Relaxed surfaces of IrRhB2 (C2/m)

Miller indices refer to the conventional cell with roughly a = 10.1 Å, b = 3.4 Å, c = 5.9 Å, beta = 125.8°. A slab's termination, or an adsorbate's site, needn't be the most stable one. Unless it was free, the lattice is the bulk crystal's, which may come from another functional.

A (001) slab (16 B, 8 Ir and 8 Rh atoms), relaxed in RPBE:
32
Lattice="5.3642 0 0 2.2155 6.5291 0 0 0 24.0008" pbc="T T F"
B 2.308 6.501 7.632
Rh 3.167 2.592 8.172
Rh 4.148 5.862 8.204
B 3.911 0.508 8.414
B 5.031 3.741 8.404
Ir 5.796 1.745 8.643
Ir 6.818 4.898 8.619
B 2.396 1.067 9.448
B 3.451 4.242 9.487
Ir 4.129 0.408 10.608
Ir 5.245 3.695 10.636
B 0.666 1.593 10.777
B 1.799 4.849 10.754
Rh 2.548 2.77 10.987
Rh 3.647 6.049 10.994
B 4.413 2.127 11.993
B 5.521 5.423 12.008
Rh 0.923 1.502 13.007
Rh 2.022 4.781 13.013
B 2.771 2.701 13.247
B 3.904 5.957 13.224
Ir 3.59 0.613 13.392
Ir 4.689 3.856 13.365
B 6.483 3.308 14.514
B 7.538 6.483 14.553
Ir 3.116 2.653 15.381
Ir 4.138 5.805 15.358
B 3.808 0.514 15.587
B 4.903 3.809 15.597
Rh 5.787 1.688 15.796
Rh 6.768 4.958 15.829
B 2.262 1.049 16.369

A (001) slab with H2O added as an adsorbate (32 B, 2 H, 16 Ir, 1 O and 16 Rh atoms), relaxed in RPBE with the first 34 atoms held:
67
Lattice="-3.1488 6.5291 0 -7.5797 -6.5291 0 0 0 24.0008" pbc="T T F"
B -10.636 -0.028 6.382
B -5.272 -0.028 6.382
Rh -7.562 2.592 6.922
Rh -2.198 2.592 6.922
Rh -8.796 -0.667 6.954
Rh -3.432 -0.667 6.954
B -7.913 -2.788 7.154
B -6.817 0.508 7.164
B -1.453 0.508 7.164
B -5.698 3.741 7.154
Ir -7.148 -4.784 7.393
Ir -6.125 -1.631 7.369
Ir -4.932 1.745 7.393
Ir -3.91 4.898 7.369
B -9.493 -2.287 8.237
B -4.129 -2.287 8.237
B -8.332 1.067 8.198
B -2.968 1.067 8.198
Ir -7.699 -2.834 9.386
Ir -6.599 0.408 9.358
Ir -1.235 0.408 9.358
Ir -5.483 3.695 9.386
B -6.913 -4.936 9.527
B -5.781 -1.68 9.504
B -4.698 1.593 9.527
B -3.565 4.849 9.504
Rh -5.032 -3.759 9.737
Rh -9.297 -0.48 9.744
Rh -3.933 -0.48 9.744
Rh -2.816 2.77 9.737
B -8.531 -4.402 10.743
B -6.316 2.127 10.743
B -7.422 -1.106 10.758
B -2.058 -1.106 10.758
Rh -6.654 -5.025 11.758
Rh -5.554 -1.747 11.766
Rh -4.438 1.502 11.751
Rh -3.34 4.778 11.766
B -4.805 -3.827 11.993
B -9.039 -0.572 11.97
B -3.676 -0.57 11.967
B -2.595 2.701 11.988
Ir -8.255 -2.674 12.119
Ir -7.137 0.613 12.143
Ir -1.775 0.615 12.132
Ir -6.039 3.859 12.123
B -6.475 -3.217 13.27
B -5.399 -0.041 13.311
B -4.251 3.308 13.283
B -3.194 6.485 13.297
Ir -8.816 -0.717 14.107
Ir -3.435 -0.69 14.118
Ir -2.262 2.622 14.134
Ir -7.622 2.653 14.131
B -6.924 0.517 14.335
B -1.584 0.524 14.301
B -8.083 -2.726 14.364
B -5.851 3.839 14.363
Rh -4.959 1.698 14.545
Rh -7.168 -4.837 14.553
Rh -6.19 -1.569 14.578
Rh -3.97 4.967 14.586
B -8.477 1.052 15.123
B -3.122 1.054 15.301
O -2.835 0.947 16.927
H -2.573 0.011 17.082
H -2.029 1.491 17.081

A (001) slab with H2O added as an adsorbate (32 B, 2 H, 16 Ir, 1 O and 16 Rh atoms), relaxed in RPBE with the first 34 atoms held:
67
Lattice="-3.1488 6.5291 0 -7.5797 -6.5291 0 0 0 24.0008" pbc="T T F"
B -10.636 -0.028 6.382
B -5.272 -0.028 6.382
Rh -7.562 2.592 6.922
Rh -2.198 2.592 6.922
Rh -8.796 -0.667 6.954
Rh -3.432 -0.667 6.954
B -7.913 -2.788 7.154
B -6.817 0.508 7.164
B -1.453 0.508 7.164
B -5.698 3.741 7.154
Ir -7.148 -4.784 7.393
Ir -6.125 -1.631 7.369
Ir -4.932 1.745 7.393
Ir -3.91 4.898 7.369
B -9.493 -2.287 8.237
B -4.129 -2.287 8.237
B -8.332 1.067 8.198
B -2.968 1.067 8.198
Ir -7.699 -2.834 9.386
Ir -6.599 0.408 9.358
Ir -1.235 0.408 9.358
Ir -5.483 3.695 9.386
B -6.913 -4.936 9.527
B -5.781 -1.68 9.504
B -4.698 1.593 9.527
B -3.565 4.849 9.504
Rh -5.032 -3.759 9.737
Rh -9.297 -0.48 9.744
Rh -3.933 -0.48 9.744
Rh -2.816 2.77 9.737
B -8.531 -4.402 10.743
B -6.316 2.127 10.743
B -7.422 -1.106 10.758
B -2.058 -1.106 10.758
Rh -6.653 -5.028 11.752
Rh -5.565 -1.746 11.778
Rh -4.437 1.502 11.756
Rh -3.34 4.778 11.759
B -4.802 -3.831 11.998
B -9.036 -0.573 11.973
B -3.672 -0.571 11.98
B -2.586 2.701 11.998
Ir -8.25 -2.676 12.116
Ir -7.134 0.612 12.144
Ir -1.77 0.613 12.143
Ir -6.039 3.857 12.117
B -6.434 -3.231 13.249
B -5.376 -0.05 13.287
B -4.232 3.308 13.261
B -3.171 6.478 13.294
Ir -8.794 -0.731 14.107
Ir -3.411 -0.721 14.117
Ir -7.59 2.634 14.134
Ir -2.231 2.649 14.135
B -8.019 -2.729 14.336
B -6.9 0.508 14.331
B -1.537 0.512 14.338
B -5.808 3.805 14.348
Rh -7.139 -4.848 14.535
Rh -4.922 1.685 14.539
Rh -6.148 -1.577 14.581
Rh -3.94 4.956 14.575
B -8.451 1.039 15.123
B -3.085 1.051 15.131
O -5.925 -1.588 17.113
H -5.003 -1.276 17.137
H -5.848 -2.544 17.278

A (001) slab with NH3 added as an adsorbate (32 B, 3 H, 16 Ir, 1 N and 16 Rh atoms), relaxed in RPBE with the first 34 atoms held:
68
Lattice="-3.1488 6.5291 0 -7.5797 -6.5291 0 0 0 24.0008" pbc="T T F"
B -10.636 -0.028 6.382
B -5.272 -0.028 6.382
Rh -7.562 2.592 6.922
Rh -2.198 2.592 6.922
Rh -8.796 -0.667 6.954
Rh -3.432 -0.667 6.954
B -7.913 -2.788 7.154
B -6.817 0.508 7.164
B -1.453 0.508 7.164
B -5.698 3.741 7.154
Ir -7.148 -4.784 7.393
Ir -6.125 -1.631 7.369
Ir -4.932 1.745 7.393
Ir -3.91 4.898 7.369
B -9.493 -2.287 8.237
B -4.129 -2.287 8.237
B -8.332 1.067 8.198
B -2.968 1.067 8.198
Ir -7.699 -2.834 9.386
Ir -6.599 0.408 9.358
Ir -1.235 0.408 9.358
Ir -5.483 3.695 9.386
B -6.913 -4.936 9.527
B -5.781 -1.68 9.504
B -4.698 1.593 9.527
B -3.565 4.849 9.504
Rh -5.032 -3.759 9.737
Rh -9.297 -0.48 9.744
Rh -3.933 -0.48 9.744
Rh -2.816 2.77 9.737
B -8.531 -4.402 10.743
B -6.316 2.127 10.743
B -7.422 -1.106 10.758
B -2.058 -1.106 10.758
Rh -6.651 -5.029 11.748
Rh -5.554 -1.752 11.766
Rh -4.439 1.505 11.757
Rh -3.338 4.782 11.767
B -4.808 -3.829 11.984
B -9.036 -0.571 11.966
B -3.674 -0.572 11.969
B -2.591 2.702 11.996
Ir -8.256 -2.674 12.122
Ir -7.137 0.613 12.134
Ir -1.773 0.613 12.143
Ir -6.037 3.858 12.119
B -6.466 -3.221 13.276
B -5.418 -0.043 13.305
B -4.259 3.31 13.269
B -3.185 6.485 13.31
Ir -8.802 -0.687 14.114
Ir -3.459 -0.716 14.108
Ir -7.629 2.622 14.125
Ir -2.26 2.652 14.136
B -6.964 0.529 14.312
B -1.562 0.515 14.336
B -8.071 -2.686 14.363
B -5.876 3.802 14.364
Rh -7.176 -4.83 14.536
Rh -6.194 -1.566 14.586
Rh -4.957 1.692 14.552
Rh -3.982 4.961 14.58
B -3.118 1.051 15.124
B -8.482 1.056 15.335
N -8.259 0.978 16.941
H -7.296 0.666 17.129
H -8.911 0.308 17.367
H -8.392 1.903 17.367

A (001) slab with NH3 added as an adsorbate (32 B, 3 H, 16 Ir, 1 N and 16 Rh atoms), relaxed in RPBE with the first 34 atoms held:
68
Lattice="-3.1488 6.5291 0 -7.5797 -6.5291 0 0 0 24.0008" pbc="T T F"
B -10.636 -0.028 6.382
B -5.272 -0.028 6.382
Rh -7.562 2.592 6.922
Rh -2.198 2.592 6.922
Rh -8.796 -0.667 6.954
Rh -3.432 -0.667 6.954
B -7.913 -2.788 7.154
B -6.817 0.508 7.164
B -1.453 0.508 7.164
B -5.698 3.741 7.154
Ir -7.148 -4.784 7.393
Ir -6.125 -1.631 7.369
Ir -4.932 1.745 7.393
Ir -3.91 4.898 7.369
B -9.493 -2.287 8.237
B -4.129 -2.287 8.237
B -8.332 1.067 8.198
B -2.968 1.067 8.198
Ir -7.699 -2.834 9.386
Ir -6.599 0.408 9.358
Ir -1.235 0.408 9.358
Ir -5.483 3.695 9.386
B -6.913 -4.936 9.527
B -5.781 -1.68 9.504
B -4.698 1.593 9.527
B -3.565 4.849 9.504
Rh -5.032 -3.759 9.737
Rh -9.297 -0.48 9.744
Rh -3.933 -0.48 9.744
Rh -2.816 2.77 9.737
B -8.531 -4.402 10.743
B -6.316 2.127 10.743
B -7.422 -1.106 10.758
B -2.058 -1.106 10.758
Rh -6.651 -5.028 11.747
Rh -5.566 -1.746 11.804
Rh -4.434 1.502 11.754
Rh -3.339 4.776 11.756
B -4.793 -3.839 11.999
B -9.035 -0.575 11.971
B -3.659 -0.57 11.98
B -2.581 2.702 11.998
Ir -8.247 -2.676 12.121
Ir -7.131 0.61 12.146
Ir -1.767 0.613 12.144
Ir -6.037 3.856 12.117
B -6.417 -3.253 13.229
B -5.354 -0.045 13.267
B -4.223 3.306 13.256
B -3.159 6.471 13.289
Ir -8.795 -0.73 14.11
Ir -3.403 -0.722 14.119
Ir -7.581 2.623 14.14
Ir -2.226 2.643 14.141
B -8.011 -2.735 14.332
B -6.889 0.505 14.334
B -1.529 0.507 14.338
B -5.802 3.801 14.347
Rh -7.135 -4.853 14.525
Rh -4.915 1.682 14.531
Rh -6.149 -1.58 14.59
Rh -3.936 4.952 14.573
B -8.451 1.036 15.133
B -3.08 1.05 15.137
N -6.171 -1.564 16.836
H -5.972 -2.503 17.186
H -7.069 -1.258 17.215
H -5.441 -0.936 17.177
